Relaxed surfaces of SbZnO3F (P-1)

Miller indices refer to the conventional cell with roughly a = 4.7 Å, b = 16.9 Å, c = 5.1 Å, alpha = 90.0°, beta = 90.0°, gamma = 90.0°. A slab's termination, or an adsorbate's site, needn't be the most stable one. Unless it was free, the lattice is the bulk crystal's, which may come from another functional.

A (010) slab (6 F, 18 O, 6 Sb and 6 Zn atoms), relaxed in r2SCAN+rVV10:
36
Lattice="4.6143 0 0 -0.0458 5.0952 0 0 0 30.195" pbc="T T F"
F 3.44 2.865 7.181
F 1.248 5.019 7.162
Zn 2.451 1.322 7.7
Zn -0.024 3.981 8.339
F 1.051 2.269 8.843
O 3.67 0.472 8.873
O 3.489 2.943 10.117
O 1.129 4.785 10.113
Sb 4.566 1.276 10.362
Sb 2.285 3.843 11.394
O 1.195 2.176 11.568
O 3.425 0.391 11.676
O 3.354 3.01 12.886
O 1.186 4.63 12.885
Zn 2.294 1.276 13.284
Sb 4.577 3.824 14.194
O 3.564 0.36 14.52
O 1.016 2.185 14.501
O 3.553 2.91 15.694
O 1.004 4.735 15.675
Sb -0.008 1.271 16.001
Zn 2.274 3.819 16.911
O 3.383 0.465 17.31
O 1.215 2.085 17.309
O 1.144 4.705 18.519
O 3.374 2.92 18.627
Sb 2.283 1.252 18.801
Sb 0.003 3.82 19.833
O 3.44 0.31 20.082
O 1.08 2.152 20.079
O 0.899 4.623 21.322
F 3.517 2.826 21.352
Zn 4.593 1.114 21.856
Zn 2.118 3.774 22.495
F 3.32 0.077 23.033
F 1.128 2.231 23.014

A (010) slab (12 F, 36 O, 12 Sb and 12 Zn atoms), relaxed in r2SCAN+rVV10 with the first 42 atoms held:
72
Lattice="4.6143 0 0 -0.0458 5.0952 0 0 0 47.2065" pbc="T T F"
Sb 4.578 3.824 14.196
O 3.566 0.36 14.516
O 1.018 2.185 14.503
O 3.55 2.91 15.693
O 1.003 4.735 15.679
Sb -0.009 1.271 15.999
Zn 2.274 3.819 16.916
O 3.378 0.467 17.304
O 1.209 2.087 17.311
O 1.145 4.702 18.53
O 3.369 2.925 18.628
Sb 2.283 1.254 18.794
Sb -0.004 3.822 19.851
O 3.456 0.334 20.068
O 1.064 2.138 20.079
F 3.48 2.914 21.336
O 0.918 4.594 21.339
Zn 0.022 1.163 21.702
Zn 2.093 3.875 22.669
F 3.253 0.459 22.948
F 1.091 2.139 23.055
F 3.238 3.064 24.151
F 1.075 4.745 24.258
Zn 2.235 1.329 24.537
Zn 4.307 4.04 25.505
O 3.411 0.609 25.867
F 0.849 2.289 25.87
O 3.264 3.065 27.128
O 0.872 4.87 27.138
Sb 4.333 1.382 27.355
Sb 2.046 3.949 28.413
O 0.959 2.279 28.579
O 3.183 0.501 28.676
O 3.119 3.116 29.895
O 0.95 4.737 29.903
Zn 2.054 1.384 30.29
Sb 4.338 3.932 31.208
O 3.326 0.469 31.527
O 0.778 2.294 31.514
O 3.31 3.018 32.704
O 0.763 4.843 32.691
Sb 4.365 1.38 33.01
F 3.44 2.862 7.183
F 1.248 5.015 7.165
Zn 2.452 1.318 7.702
Zn -0.024 3.978 8.342
F 1.053 2.266 8.845
O 3.671 0.47 8.875
O 3.489 2.942 10.118
O 1.13 4.784 10.115
Sb 4.567 1.274 10.363
Sb 2.287 3.842 11.396
O 1.196 2.175 11.569
O 3.426 0.39 11.677
O 3.356 3.009 12.887
O 1.188 4.629 12.888
Zn 2.295 1.276 13.283
Zn 2.034 3.927 33.923
O 3.141 0.574 34.319
O 0.972 2.194 34.319
O 0.903 4.814 35.529
O 3.132 3.028 35.637
Sb 2.042 1.361 35.811
Sb 4.376 3.929 36.843
O 3.199 0.42 37.092
O 0.839 2.262 37.089
O 0.657 4.734 38.332
F 3.276 2.937 38.362
Zn 4.352 1.225 38.865
Zn 1.877 3.885 39.504
F 3.08 0.188 40.041
F 0.888 2.341 40.023
